Relaxed structures from a DFT study of the fcc Cu(111) / 6.8 Cl atoms per nm² / hcp Ru(0001) junction

They can include metastable forms and reference structures, such as a clean host or a free molecule. Learned potentials proposed many of the starting structures, and made any amorphous part.

The stack (Cl5Cu69Ru60), relaxed in r2SCAN under constraints:
134
Lattice="9.2419 0 0 -4.621 8.0038 0 0 0 35" pbc="T T F"
Cu 5.332 0.205 6.5
Cu 2.844 0.821 6.5
Cu 0.355 1.437 6.5
Cu 7.109 2.052 6.5
Cu 4.621 2.668 6.5
Cu 2.133 3.284 6.5
Cu -0.355 3.899 6.5
Cu 6.398 4.515 6.5
Cu 3.91 5.131 6.5
Cu 1.422 5.746 6.5
Cu -1.066 6.362 6.5
Cu -3.555 6.978 6.5
Cu 3.199 7.593 6.5
Cu 1.422 0.41 8.544
Cu 8.176 1.026 8.544
Cu 5.687 1.642 8.544
Cu 3.199 2.257 8.544
Cu 0.711 2.873 8.544
Cu -1.777 3.489 8.544
Cu 4.976 4.104 8.544
Cu 2.488 4.72 8.544
Cu 0 5.336 8.544
Cu -2.488 5.952 8.544
Cu 4.266 6.567 8.544
Cu 1.777 7.183 8.544
Cu -0.711 7.799 8.544
Cu 6.74 0.621 10.573
Cu 4.257 1.233 10.605
Cu 1.774 1.837 10.607
Cu -0.736 2.46 10.588
Cu 6.037 3.087 10.574
Cu 3.547 3.675 10.574
Cu 1.046 4.283 10.571
Cu -1.44 4.915 10.565
Cu 5.342 5.529 10.571
Cu 2.833 6.139 10.556
Cu 0.336 6.776 10.574
Cu -2.126 7.384 10.6
Cu -4.615 7.995 10.571
Cu 3.911 5.118 12.546
Cu 1.392 5.733 12.54
Cu 3.186 7.571 12.522
Cu 5.317 0.209 12.615
Cu 0.34 1.428 12.573
Cu 7.042 2.058 12.619
Cu 4.617 2.69 12.647
Cu 2.136 3.291 12.607
Cu -0.396 3.914 12.607
Cu -1.063 6.323 12.636
Cu -3.534 6.959 12.592
Cu 2.849 0.807 12.658
Cu 6.397 4.511 12.671
Cu 0.031 5.193 14.745
Cl -0.389 1.658 14.817
Cu 5.469 1.809 14.808
Cu -1.876 3.472 14.797
Cu 4.965 4.129 14.765
Cu -2.235 5.882 14.816
Cl 4.576 6.485 14.945
Cl 1.426 7.527 14.947
Cl 2.104 4.035 14.993
Cl 2.745 0.597 15.178
Cu 5.83 3.21 16.935
Cu -1.172 4.616 16.941
Cu 1.15 0.616 17.049
Cu 3.625 1.925 16.993
Cu 8.089 1.948 17.017
Cu 1.113 3.308 17.044
Cu 3.502 4.496 17.039
Cu 5.777 5.801 17.042
Cu -1.173 7.119 16.992
Cu 5.859 0.588 17.057
Cu 1.118 5.928 17.057
Cu 3.502 7.194 17.067
Ru 4.251 0.546 19.173
Ru 8.885 0.565 19.167
Ru 1.961 1.908 19.167
Ru 6.573 1.9 19.169
Ru -0.365 3.24 19.164
Ru 4.266 3.22 19.163
Ru 1.952 4.577 19.192
Ru 6.572 4.555 19.173
Ru -0.371 5.901 19.171
Ru 4.253 5.888 19.19
Ru -2.681 7.235 19.175
Ru 1.959 7.23 19.188
Ru 2.718 0.564 21.265
Ru 7.336 0.567 21.275
Ru 0.406 1.899 21.265
Ru 5.028 1.895 21.266
Ru 2.72 3.229 21.265
Ru 7.338 3.232 21.274
Ru 0.405 4.561 21.27
Ru 5.032 4.563 21.273
Ru -1.906 5.898 21.269
Ru 2.716 5.896 21.285
Ru 0.404 7.233 21.268
Ru 5.027 7.232 21.267
Ru 4.257 0.564 23.42
Ru 8.879 0.563 23.415
Ru 1.946 1.897 23.416
Ru 6.567 1.898 23.42
Ru -0.365 3.231 23.42
Ru 4.258 3.229 23.417
Ru 1.944 4.563 23.422
Ru 6.568 4.564 23.42
Ru -0.365 5.898 23.417
Ru 4.258 5.898 23.421
Ru -2.675 7.233 23.419
Ru 1.947 7.234 23.419
Ru 2.712 0.563 25.571
Ru 7.333 0.563 25.571
Ru 0.402 1.897 25.571
Ru 5.023 1.897 25.571
Ru 2.712 3.231 25.571
Ru 7.333 3.231 25.571
Ru 0.402 4.565 25.571
Ru 5.023 4.565 25.571
Ru -1.909 5.899 25.571
Ru 2.712 5.899 25.571
Ru 0.402 7.233 25.571
Ru 5.023 7.233 25.571
Ru 4.252 0.563 27.718
Ru 8.873 0.563 27.718
Ru 1.942 1.897 27.718
Ru 6.563 1.897 27.718
Ru -0.369 3.231 27.718
Ru 4.252 3.231 27.718
Ru 1.942 4.565 27.718
Ru 6.563 4.565 27.718
Ru -0.369 5.899 27.718
Ru 4.252 5.899 27.718
Ru -2.679 7.233 27.718
Ru 1.942 7.233 27.718

The stack (Cl5Cu68Ru61), relaxed in r2SCAN under constraints:
134
Lattice="9.2419 0 0 -4.621 8.0038 0 0 0 35" pbc="T T F"
Cu 5.332 0.205 6.5
Cu 2.844 0.821 6.5
Cu 0.355 1.437 6.5
Cu 7.109 2.052 6.5
Cu 4.621 2.668 6.5
Cu 2.133 3.284 6.5
Cu -0.355 3.899 6.5
Cu 6.398 4.515 6.5
Cu 3.91 5.131 6.5
Cu 1.422 5.746 6.5
Cu -1.066 6.362 6.5
Cu -3.555 6.978 6.5
Cu 3.199 7.593 6.5
Cu 1.422 0.41 8.544
Cu 8.176 1.026 8.544
Cu 5.687 1.642 8.544
Cu 3.199 2.257 8.544
Cu 0.711 2.873 8.544
Cu -1.777 3.489 8.544
Cu 4.976 4.104 8.544
Cu 2.488 4.72 8.544
Cu 0 5.336 8.544
Cu -2.488 5.952 8.544
Cu 4.266 6.567 8.544
Cu 1.777 7.183 8.544
Cu -0.711 7.799 8.544
Cu 6.742 0.602 10.605
Cu 4.279 1.219 10.579
Cu 1.781 1.828 10.563
Cu -0.726 2.447 10.59
Cu 6.052 3.065 10.585
Cu 3.553 3.676 10.559
Cu 1.04 4.303 10.572
Cu -1.418 4.939 10.569
Cu 5.325 5.545 10.562
Cu 2.819 6.145 10.573
Cu 0.332 6.776 10.612
Cu -2.143 7.382 10.579
Cu 4.624 7.979 10.59
Cu 2.109 3.29 12.528
Cu 6.385 4.542 12.545
Cu 3.911 5.116 12.533
Cu 2.903 0.815 12.579
Cu 0.356 1.409 12.556
Cu 4.618 2.654 12.585
Cu -0.412 3.907 12.578
Cu 1.383 5.744 12.598
Cu 3.191 7.57 12.595
Cu 5.34 0.182 12.722
Cu 7.086 1.975 12.665
Cu -1.118 6.386 12.698
Cu -3.52 6.943 12.669
Cl 1.364 1.739 14.741
Cu 4.632 1.3 14.848
Cl -1.532 3.178 14.778
Cl 4.386 3.607 14.833
Cu -2.109 7.8 14.822
Cu 6.787 0.231 14.855
Cl 1.382 4.944 14.854
Cu -2.082 5.441 14.857
Cu 0.094 6.852 14.893
Cl 4.098 6.941 14.922
Cu 3.902 0.128 16.964
Cu 8.435 0.175 17.013
Cu 6.152 1.423 17.004
Cu -0.782 2.788 17.012
Cu 3.912 2.781 17.008
Cu 1.572 4.164 17.043
Cu 6.218 4.193 17.046
Cu -0.763 5.536 17.023
Cu 3.911 5.498 17.03
Cu -2.966 6.763 16.981
Cu 1.538 6.882 17.041
Ru 1.578 1.46 17.127
Ru 0.789 0.097 19.116
Ru 3.167 1.476 19.125
Ru 0.782 2.844 19.118
Ru 5.42 0.148 19.189
Ru 7.732 1.472 19.156
Ru 5.437 2.806 19.153
Ru -1.487 4.15 19.167
Ru 3.131 4.157 19.155
Ru 0.801 5.482 19.154
Ru 5.424 5.483 19.163
Ru -1.494 6.811 19.19
Ru 3.121 6.8 19.169
Ru 8.516 0.142 21.249
Ru 1.578 1.474 21.232
Ru -0.728 2.81 21.247
Ru 3.891 2.808 21.249
Ru 1.581 4.139 21.244
Ru 3.886 0.148 21.251
Ru 6.197 1.48 21.256
Ru 6.201 4.144 21.255
Ru -0.727 5.476 21.259
Ru 3.893 5.48 21.255
Ru -3.045 6.818 21.252
Ru 1.58 6.813 21.256
Ru 0.811 0.146 23.406
Ru 5.43 0.144 23.41
Ru 3.117 1.478 23.404
Ru 7.743 1.477 23.412
Ru 0.812 2.809 23.4
Ru 5.429 2.811 23.405
Ru -1.499 4.142 23.406
Ru 3.119 4.144 23.411
Ru 0.813 5.476 23.406
Ru 5.433 5.479 23.404
Ru -1.502 6.814 23.417
Ru 3.121 6.814 23.405
Ru 3.886 0.143 25.556
Ru 8.507 0.143 25.556
Ru 1.576 1.477 25.556
Ru 6.197 1.477 25.556
Ru -0.735 2.811 25.556
Ru 3.886 2.811 25.556
Ru 1.576 4.145 25.556
Ru 6.197 4.145 25.556
Ru -0.735 5.479 25.556
Ru 3.886 5.479 25.556
Ru -3.045 6.813 25.556
Ru 1.576 6.813 25.556
Ru 0.806 0.143 27.703
Ru 5.427 0.143 27.703
Ru 3.116 1.477 27.703
Ru 7.737 1.477 27.703
Ru 0.806 2.811 27.703
Ru 5.427 2.811 27.703
Ru -1.505 4.145 27.703
Ru 3.116 4.145 27.703
Ru 0.806 5.479 27.703
Ru 5.427 5.479 27.703
Ru -1.505 6.813 27.703
Ru 3.116 6.813 27.703

The stack (Cl5Cu66Ru60), relaxed in r2SCAN under constraints:
131
Lattice="9.2419 0 0 -4.621 8.0038 0 0 0 35" pbc="T T F"
Cu 5.332 0.205 6.5
Cu 2.844 0.821 6.5
Cu 0.355 1.437 6.5
Cu 7.109 2.052 6.5
Cu 4.621 2.668 6.5
Cu 2.133 3.284 6.5
Cu -0.355 3.899 6.5
Cu 6.398 4.515 6.5
Cu 3.91 5.131 6.5
Cu 1.422 5.746 6.5
Cu -1.066 6.362 6.5
Cu -3.555 6.978 6.5
Cu 3.199 7.593 6.5
Cu 1.422 0.41 8.544
Cu 8.176 1.026 8.544
Cu 5.687 1.642 8.544
Cu 3.199 2.257 8.544
Cu 0.711 2.873 8.544
Cu -1.777 3.489 8.544
Cu 4.976 4.104 8.544
Cu 2.488 4.72 8.544
Cu 0 5.336 8.544
Cu -2.488 5.952 8.544
Cu 4.266 6.567 8.544
Cu 1.777 7.183 8.544
Cu -0.711 7.799 8.544
Cu 6.751 0.602 10.581
Cu 4.274 1.229 10.598
Cu 1.762 1.838 10.57
Cu -0.718 2.461 10.565
Cu 6.027 3.053 10.575
Cu 3.553 3.686 10.601
Cu 1.056 4.286 10.584
Cu -1.421 4.912 10.572
Cu 5.327 5.536 10.573
Cu 2.834 6.155 10.598
Cu 0.344 6.765 10.585
Cu -2.138 7.388 10.571
Cu 4.618 7.983 10.576
Cu 5.352 0.176 12.613
Cu 2.828 0.801 12.558
Cu 0.313 1.405 12.594
Cu 7.099 2.045 12.618
Cu 2.103 3.276 12.58
Cu -0.424 3.839 12.622
Cu 6.381 4.483 12.567
Cu 3.919 5.144 12.597
Cu 1.416 5.737 12.57
Cu -1.093 6.354 12.572
Cu -3.566 6.989 12.596
Cu 3.221 7.637 12.648
Cu 4.696 2.686 12.677
Cl 3.051 2.141 14.508
Cl 0.602 4.519 14.601
Cu 8.216 1.382 14.702
Cu 6.411 3.187 14.683
Cl -2.215 6.6 14.749
Cl 3.771 5.67 14.888
Cl 0.967 7.788 15.011
Cu -2.024 4.991 16.705
Cu 2.758 7.863 16.729
Cu 0.329 1.103 16.781
Cu 4.972 1.19 16.772
Cu 2.642 2.374 16.777
Cu 7.323 2.428 16.778
Cu 0.322 3.68 16.752
Cu 5.045 3.724 16.771
Cu 2.657 4.986 16.806
Cu 0.317 6.345 16.787
Cu 4.975 6.443 16.785
Cu -2.018 7.764 16.79
Ru 1.898 1.071 18.903
Ru 6.512 1.063 18.931
Ru -0.406 2.424 18.923
Ru 4.206 2.403 18.907
Ru 1.894 3.744 18.902
Ru 6.525 3.754 18.91
Ru -0.416 5.085 18.893
Ru 4.21 5.077 18.919
Ru -2.731 6.401 18.909
Ru 1.904 6.424 18.898
Ru -0.411 7.75 18.902
Ru 4.194 7.738 18.911
Ru 0.355 1.076 21.002
Ru 4.977 1.077 21.001
Ru 2.664 2.411 20.997
Ru 7.287 2.407 21.002
Ru 0.352 3.744 21.001
Ru 4.976 3.743 20.994
Ru -1.953 5.076 20.99
Ru 2.662 5.081 20.996
Ru 0.356 6.413 20.992
Ru 4.977 6.413 20.995
Ru -1.952 7.746 20.995
Ru 2.664 7.747 21.002
Ru 1.897 3.743 23.149
Ru -0.415 7.745 23.149
Ru 1.896 1.075 23.15
Ru 6.518 1.077 23.159
Ru -0.413 2.41 23.154
Ru 4.206 2.411 23.153
Ru 6.517 3.745 23.153
Ru -0.414 5.08 23.153
Ru 4.207 5.076 23.151
Ru -2.724 6.412 23.151
Ru 1.896 6.411 23.151
Ru 4.208 7.746 23.154
Ru 0.351 1.076 25.303
Ru 4.972 1.076 25.303
Ru 2.662 2.41 25.303
Ru 7.283 2.41 25.303
Ru 0.351 3.744 25.303
Ru 4.972 3.744 25.303
Ru -1.959 5.078 25.303
Ru 2.662 5.078 25.303
Ru 0.351 6.412 25.303
Ru 4.972 6.412 25.303
Ru -1.959 7.746 25.303
Ru 2.662 7.746 25.303
Ru 1.892 1.076 27.45
Ru 6.513 1.076 27.45
Ru -0.419 2.41 27.45
Ru 4.202 2.41 27.45
Ru 1.892 3.744 27.45
Ru 6.513 3.744 27.45
Ru -0.419 5.078 27.45
Ru 4.202 5.078 27.45
Ru -2.729 6.412 27.45
Ru 1.892 6.412 27.45
Ru -0.419 7.746 27.45
Ru 4.202 7.746 27.45

The stack (Cl5Cu67Ru61), relaxed in r2SCAN under constraints:
133
Lattice="9.2419 0 0 -4.621 8.0038 0 0 0 35" pbc="T T F"
Cu 5.332 0.205 6.5
Cu 2.844 0.821 6.5
Cu 0.355 1.437 6.5
Cu 7.109 2.052 6.5
Cu 4.621 2.668 6.5
Cu 2.133 3.284 6.5
Cu -0.355 3.899 6.5
Cu 6.398 4.515 6.5
Cu 3.91 5.131 6.5
Cu 1.422 5.746 6.5
Cu -1.066 6.362 6.5
Cu -3.555 6.978 6.5
Cu 3.199 7.593 6.5
Cu 1.422 0.41 8.544
Cu 8.176 1.026 8.544
Cu 5.687 1.642 8.544
Cu 3.199 2.257 8.544
Cu 0.711 2.873 8.544
Cu -1.777 3.489 8.544
Cu 4.976 4.104 8.544
Cu 2.488 4.72 8.544
Cu 0 5.336 8.544
Cu -2.488 5.952 8.544
Cu 4.266 6.567 8.544
Cu 1.777 7.183 8.544
Cu -0.711 7.799 8.544
Cu 6.747 0.599 10.565
Cu 4.247 1.233 10.59
Cu 1.778 1.847 10.562
Cu -0.708 2.442 10.585
Cu 6.033 3.075 10.595
Cu 3.55 3.694 10.588
Cu 1.052 4.29 10.585
Cu -1.43 4.909 10.581
Cu 5.326 5.539 10.583
Cu 2.842 6.155 10.577
Cu 0.348 6.75 10.571
Cu -2.144 7.385 10.576
Cu -4.612 7.998 10.583
Cu 5.311 0.206 12.54
Cu 2.802 0.825 12.635
Cu 0.42 1.445 12.623
Cu 7.096 2.045 12.558
Cu 4.604 2.659 12.634
Cu 2.124 3.242 12.607
Cu -0.381 3.875 12.608
Cu 6.36 4.543 12.627
Cu 3.931 5.149 12.607
Cu 1.417 5.728 12.564
Cu -1.106 6.349 12.565
Cu 3.235 7.595 12.577
Cu -3.562 6.952 12.677
Cl 7.347 0.686 14.704
Cl 2.388 4.916 14.662
Cl 0.025 7.138 14.688
Cu 0.27 0.123 14.808
Cu 1.923 1.861 14.759
Cu 5.203 5.648 14.811
Cu -2.187 7.291 14.77
Cl -1.036 3.888 14.882
Cl 4.955 2.907 15.031
Cu 2.043 0.462 16.892
Cu -0.105 1.722 16.927
Cu 4.321 1.727 16.936
Cu 6.794 3.098 16.932
Cu -0.145 4.4 16.948
Cu 2.143 5.721 16.918
Cu -2.553 5.815 16.909
Cu 6.784 0.398 16.956
Cu 2.084 3.048 16.978
Cu 4.456 4.446 16.968
Cu 4.475 7 16.951
Ru -0.21 7.097 17.068
Ru 1.398 7.079 19.043
Ru 8.291 0.406 19.075
Ru 3.632 0.459 19.054
Ru 1.358 1.753 19.111
Ru 5.974 1.768 19.071
Ru -0.97 3.073 19.079
Ru 3.659 3.089 19.095
Ru 1.348 4.416 19.088
Ru 5.989 4.415 19.091
Ru -0.993 5.715 19.051
Ru 3.658 5.749 19.088
Ru -3.272 7.091 19.118
Ru 2.126 0.414 21.181
Ru 6.738 0.415 21.166
Ru -0.191 1.749 21.174
Ru 4.431 1.749 21.175
Ru 2.125 3.085 21.19
Ru 6.743 3.084 21.177
Ru -0.193 4.419 21.172
Ru 4.433 4.418 21.182
Ru -2.495 5.752 21.185
Ru 2.12 5.755 21.177
Ru -0.19 7.083 21.158
Ru 4.428 7.087 21.183
Ru 3.665 0.414 23.332
Ru 8.28 0.417 23.331
Ru 5.973 1.747 23.337
Ru 1.351 1.75 23.334
Ru -0.957 3.084 23.33
Ru 3.664 3.083 23.332
Ru 1.351 4.421 23.338
Ru 5.974 4.418 23.331
Ru -0.955 5.754 23.331
Ru 3.66 5.752 23.332
Ru -3.269 7.086 23.344
Ru 1.349 7.087 23.325
Ru 2.118 0.416 25.482
Ru 6.739 0.416 25.482
Ru -0.192 1.75 25.482
Ru 4.429 1.75 25.482
Ru 2.118 3.084 25.482
Ru 6.739 3.084 25.482
Ru -0.192 4.418 25.482
Ru 4.429 4.418 25.482
Ru -2.503 5.752 25.482
Ru 2.118 5.752 25.482
Ru -0.192 7.086 25.482
Ru 4.429 7.086 25.482
Ru 3.659 0.416 27.629
Ru 8.279 0.416 27.629
Ru 1.348 1.75 27.629
Ru 5.969 1.75 27.629
Ru -0.962 3.084 27.629
Ru 3.659 3.084 27.629
Ru 1.348 4.418 27.629
Ru 5.969 4.418 27.629
Ru -0.962 5.752 27.629
Ru 3.659 5.752 27.629
Ru -3.273 7.086 27.629
Ru 1.348 7.086 27.629

The stack (Cl5Cu67Ru60), relaxed in r2SCAN under constraints:
132
Lattice="9.2419 0 0 -4.621 8.0038 0 0 0 35" pbc="T T F"
Cu 5.332 0.205 6.5
Cu 2.844 0.821 6.5
Cu 0.355 1.437 6.5
Cu 7.109 2.052 6.5
Cu 4.621 2.668 6.5
Cu 2.133 3.284 6.5
Cu -0.355 3.899 6.5
Cu 6.398 4.515 6.5
Cu 3.91 5.131 6.5
Cu 1.422 5.746 6.5
Cu -1.066 6.362 6.5
Cu -3.555 6.978 6.5
Cu 3.199 7.593 6.5
Cu 1.422 0.41 8.544
Cu 8.176 1.026 8.544
Cu 5.687 1.642 8.544
Cu 3.199 2.257 8.544
Cu 0.711 2.873 8.544
Cu -1.777 3.489 8.544
Cu 4.976 4.104 8.544
Cu 2.488 4.72 8.544
Cu 0 5.336 8.544
Cu -2.488 5.952 8.544
Cu 4.266 6.567 8.544
Cu 1.777 7.183 8.544
Cu -0.711 7.799 8.544
Cu 9.221 0.006 10.584
Cu 6.76 0.604 10.583
Cu 4.247 1.218 10.571
Cu 1.762 1.828 10.574
Cu -0.71 2.454 10.585
Cu 6.041 3.074 10.581
Cu 3.536 3.691 10.563
Cu 1.054 4.307 10.587
Cu -1.425 4.904 10.614
Cu 5.33 5.53 10.567
Cu 2.832 6.164 10.586
Cu 0.354 6.76 10.583
Cu -2.135 7.365 10.56
Cu 4.585 2.673 12.549
Cu 3.913 5.123 12.547
Cu 5.319 0.203 12.551
Cu 2.796 0.792 12.584
Cu 7.135 2.081 12.577
Cu 2.109 3.265 12.572
Cu 6.39 4.528 12.625
Cu 1.391 5.708 12.608
Cu -1.062 6.33 12.595
Cu -3.579 6.985 12.55
Cu 0.353 1.428 12.691
Cu -0.344 3.86 12.689
Cu 3.247 7.603 12.662
Cl 5.977 1.523 14.645
Cl 2.403 6.307 14.653
Cu 1.128 0.225 14.773
Cu 8.248 1.361 14.805
Cu 0.869 2.825 14.771
Cl -1.19 7.426 14.799
Cl 3.178 3.07 14.889
Cl 5.833 4.984 14.946
Cu 8.88 0.07 16.895
Cu 1.801 1.373 16.926
Cu 6.592 1.351 16.918
Cu -0.402 2.697 16.897
Cu 1.861 4.005 16.925
Cu 6.61 4.03 16.925
Cu -0.352 5.292 16.95
Cu 4.255 5.4 16.93
Cu 1.939 6.667 16.908
Cu -2.746 6.76 16.914
Cu -0.365 7.978 16.942
Cu 4.243 2.656 16.959
Ru 5.77 0.014 19.044
Ru 3.447 1.343 19.049
Ru 3.466 6.687 19.048
Ru 1.159 0.012 19.076
Ru 8.072 1.352 19.063
Ru 1.155 2.688 19.089
Ru 5.766 2.688 19.052
Ru -1.169 4.012 19.061
Ru 3.458 4.025 19.054
Ru 1.161 5.35 19.065
Ru 5.774 5.354 19.072
Ru -1.167 6.674 19.061
Ru 4.228 0.016 21.147
Ru 8.847 0.017 21.147
Ru 6.54 1.349 21.15
Ru 1.918 1.351 21.147
Ru 4.226 2.682 21.143
Ru 6.541 4.014 21.141
Ru -0.391 5.349 21.148
Ru 4.227 5.353 21.147
Ru 1.92 6.688 21.138
Ru -0.394 2.68 21.16
Ru 1.919 4.018 21.158
Ru -2.701 6.684 21.152
Ru 1.148 0.015 23.306
Ru 5.769 0.014 23.3
Ru 3.46 1.348 23.304
Ru 8.08 1.348 23.306
Ru 1.149 2.684 23.309
Ru 5.768 2.683 23.302
Ru -1.161 4.017 23.306
Ru 3.462 4.017 23.302
Ru 5.77 5.35 23.304
Ru 1.15 5.353 23.304
Ru -1.159 6.684 23.303
Ru 3.459 6.687 23.305
Ru 4.225 0.015 25.456
Ru 8.846 0.015 25.456
Ru 1.915 1.349 25.456
Ru 6.536 1.349 25.456
Ru -0.396 2.683 25.456
Ru 4.225 2.683 25.456
Ru 1.915 4.017 25.456
Ru 6.536 4.017 25.456
Ru -0.396 5.351 25.456
Ru 4.225 5.351 25.456
Ru -2.706 6.685 25.456
Ru 1.915 6.685 25.456
Ru 1.145 0.015 27.602
Ru 5.766 0.015 27.602
Ru 3.455 1.349 27.602
Ru 8.076 1.349 27.602
Ru 1.145 2.683 27.602
Ru 5.766 2.683 27.602
Ru -1.166 4.017 27.602
Ru 3.455 4.017 27.602
Ru 1.145 5.351 27.602
Ru 5.766 5.351 27.602
Ru -1.166 6.685 27.602
Ru 3.455 6.685 27.602

The stack (Cl5Cu67Ru60), relaxed in r2SCAN under constraints:
132
Lattice="9.2419 0 0 -4.621 8.0038 0 0 0 35" pbc="T T F"
Cu 5.332 0.205 6.5
Cu 2.844 0.821 6.5
Cu 0.355 1.437 6.5
Cu 7.109 2.052 6.5
Cu 4.621 2.668 6.5
Cu 2.133 3.284 6.5
Cu -0.355 3.899 6.5
Cu 6.398 4.515 6.5
Cu 3.91 5.131 6.5
Cu 1.422 5.746 6.5
Cu -1.066 6.362 6.5
Cu -3.555 6.978 6.5
Cu 3.199 7.593 6.5
Cu 1.422 0.41 8.544
Cu 8.176 1.026 8.544
Cu 5.687 1.642 8.544
Cu 3.199 2.257 8.544
Cu 0.711 2.873 8.544
Cu -1.777 3.489 8.544
Cu 4.976 4.104 8.544
Cu 2.488 4.72 8.544
Cu 0 5.336 8.544
Cu -2.488 5.952 8.544
Cu 4.266 6.567 8.544
Cu 1.777 7.183 8.544
Cu -0.711 7.799 8.544
Cu 6.754 0.628 10.582
Cu 4.273 1.217 10.582
Cu 1.769 1.842 10.583
Cu -0.711 2.459 10.579
Cu 6.026 3.067 10.57
Cu 3.538 3.682 10.592
Cu 1.041 4.296 10.571
Cu -1.415 4.928 10.574
Cu 5.321 5.523 10.572
Cu 2.829 6.137 10.579
Cu 0.356 6.761 10.597
Cu -2.131 7.383 10.581
Cu 4.604 7.997 10.566
Cu -3.567 6.97 12.543
Cu 5.368 0.179 12.6
Cu 2.847 0.814 12.567
Cu 0.327 1.414 12.595
Cu 7.112 2.088 12.627
Cu 4.663 2.678 12.592
Cu 2.054 3.289 12.613
Cu 6.402 4.506 12.569
Cu 3.891 5.138 12.611
Cu 1.419 5.7 12.634
Cu -1.069 6.359 12.623
Cu 3.176 7.577 12.563
Cu -0.406 3.888 12.666
Cl 3.661 2.081 14.643
Cu -1.944 3.554 14.703
Cu 2.424 4.572 14.728
Cu 0.107 5.192 14.743
Cu 0.469 2.858 14.766
Cl 6.387 0.106 14.988
Cl 0.465 0.547 14.962
Cl 4.723 5.294 15.004
Cl -1.488 6.833 15.043
Cu 5.855 1.541 16.844
Cu 1.17 4.129 16.847
Cu 5.872 4.082 16.845
Cu 1.211 6.672 16.834
Cu 3.522 0.167 16.928
Cu 8.153 0.154 16.883
Cu 1.164 1.555 16.934
Cu -1.106 2.848 16.889
Cu 3.445 2.797 16.873
Cu -1.145 5.372 16.897
Cu 3.451 5.416 16.932
Ru 0.429 0.11 19.019
Ru 5.064 0.127 19.003
Ru 2.732 1.448 19.018
Ru 7.361 1.459 19.018
Ru 0.431 2.802 19.033
Ru 5.047 2.79 18.994
Ru -1.898 4.149 19.028
Ru 2.738 4.12 19.02
Ru 0.43 5.482 19.015
Ru 5.067 5.481 19.01
Ru -1.901 6.796 19.019
Ru 2.75 6.815 19.009
Ru 3.514 0.13 21.1
Ru 8.129 0.132 21.098
Ru 1.199 1.464 21.107
Ru 5.818 1.465 21.112
Ru -1.113 2.795 21.115
Ru 3.51 2.802 21.103
Ru 1.197 4.135 21.12
Ru 5.814 4.133 21.098
Ru -1.113 5.463 21.093
Ru 3.507 5.468 21.096
Ru -3.423 6.797 21.105
Ru 1.195 6.802 21.113
Ru 0.429 0.13 23.261
Ru 5.051 0.132 23.259
Ru 2.739 1.464 23.256
Ru 7.358 1.466 23.262
Ru 0.428 2.8 23.263
Ru 5.049 2.798 23.259
Ru -1.884 4.133 23.259
Ru 2.738 4.132 23.261
Ru 0.429 5.467 23.264
Ru 5.048 5.466 23.259
Ru -1.882 6.801 23.259
Ru 2.74 6.8 23.256
Ru 3.504 0.131 25.411
Ru 8.125 0.131 25.411
Ru 1.194 1.465 25.411
Ru 5.815 1.465 25.411
Ru -1.117 2.799 25.411
Ru 3.504 2.799 25.411
Ru 1.194 4.133 25.411
Ru 5.815 4.133 25.411
Ru -1.117 5.467 25.411
Ru 3.504 5.467 25.411
Ru -3.427 6.801 25.411
Ru 1.194 6.801 25.411
Ru 0.424 0.131 27.557
Ru 5.045 0.131 27.557
Ru 2.734 1.465 27.557
Ru 7.355 1.465 27.557
Ru 0.424 2.799 27.557
Ru 5.045 2.799 27.557
Ru -1.887 4.133 27.557
Ru 2.734 4.133 27.557
Ru 0.424 5.467 27.557
Ru 5.045 5.467 27.557
Ru -1.887 6.801 27.557
Ru 2.734 6.801 27.557
